Relaxed crystal structures

LaYRh2 (Amm2), relaxed in r2SCAN:
{"group": "Amm2", "cell": {"a": 4.176, "b": 3.902, "c": 10.94}, "sites": [["La", "2a", 0, 0, 0], ["Y", "2b", 0.5, 0, 0.2816], ["Rh", "2a", 0, 0, 0.7328], ["Rh", "2b", 0.5, 0, 0.5601]]}

YThRu2 (Amm2), relaxed in r2SCAN:
{"group": "Amm2", "cell": {"a": 3.93, "b": 3.921, "c": 11.242}, "sites": [["Th", "2a", 0, 0, 0], ["Y", "2b", 0.5, 0, 0.2833], ["Ru", "2a", 0, 0, 0.7242], ["Ru", "2b", 0.5, 0, 0.5578]]}

YZrNi2 (Amm2), relaxed in PBEsol:
{"group": "Amm2", "cell": {"a": 4.178, "b": 3.427, "c": 9.817}, "sites": [["Zr", "2a", 0, 0, 0], ["Y", "2b", 0.5, 0, 0.2777], ["Ni", "2a", 0, 0, 0.7061], ["Ni", "2b", 0.5, 0, 0.5529]]}

YZrPd2 (Amm2), relaxed in r2SCAN:
{"group": "Amm2", "cell": {"a": 4.516, "b": 3.513, "c": 10.326}, "sites": [["Zr", "2a", 0, 0, 0], ["Y", "2b", 0.5, 0, 0.2783], ["Pd", "2a", 0, 0, 0.7221], ["Pd", "2b", 0.5, 0, 0.5474]]}

YZrPt2 (Amm2), relaxed in r2SCAN:
{"group": "Amm2", "cell": {"a": 4.38, "b": 3.574, "c": 10.45}, "sites": [["Zr", "2a", 0, 0, 0], ["Y", "2b", 0.5, 0, 0.2801], ["Pt", "2a", 0, 0, 0.7287], ["Pt", "2b", 0.5, 0, 0.5472]]}

YZrCu2 (Amm2), relaxed in PBEsol:
{"group": "Amm2", "cell": {"a": 4.22, "b": 3.388, "c": 10.442}, "sites": [["Zr", "2a", 0, 0, 0], ["Y", "2b", 0.5, 0, 0.2894], ["Cu", "2a", 0, 0, 0.7073], ["Cu", "2b", 0.5, 0, 0.5645]]}

YHfNi2 (Amm2), relaxed in r2SCAN:
{"group": "Amm2", "cell": {"a": 4.235, "b": 3.418, "c": 9.807}, "sites": [["Hf", "2a", 0, 0, 0], ["Y", "2b", 0.5, 0, 0.2767], ["Ni", "2a", 0, 0, 0.7054], ["Ni", "2b", 0.5, 0, 0.5508]]}

YTiNi2 (Amm2), no spin, relaxed in r2SCAN:
{"group": "Amm2", "cell": {"a": 4.139, "b": 3.268, "c": 9.892}, "sites": [["Ti", "2a", 0, 0, 0], ["Y", "2b", 0.5, 0, 0.2744], ["Ni", "2a", 0, 0, 0.6874], ["Ni", "2b", 0.5, 0, 0.5422]]}

YScNi2 (Amm2), relaxed in r2SCAN:
{"group": "Amm2", "cell": {"a": 4.094, "b": 3.602, "c": 9.894}, "sites": [["Sc", "2a", 0, 0, 0], ["Y", "2b", 0.5, 0, 0.2796], ["Ni", "2a", 0, 0, 0.6999], ["Ni", "2b", 0.5, 0, 0.5594]]}

YZrCo2 (Amm2), relaxed in PBEsol:
{"group": "Amm2", "cell": {"a": 3.662, "b": 3.633, "c": 10.433}, "sites": [["Zr", "2a", 0, 0, 0], ["Y", "2b", 0.5, 0, 0.2844], ["Co", "2a", 0, 0, 0.6969], ["Co", "2b", 0.5, 0, 0.5585]]}

YZrRh2 (Amm2), relaxed in r2SCAN:
{"group": "Amm2", "cell": {"a": 4.56, "b": 3.331, "c": 10.12}, "sites": [["Zr", "2a", 0, 0, 0], ["Y", "2b", 0.5, 0, 0.2753], ["Rh", "2a", 0, 0, 0.725], ["Rh", "2b", 0.5, 0, 0.5412]]}
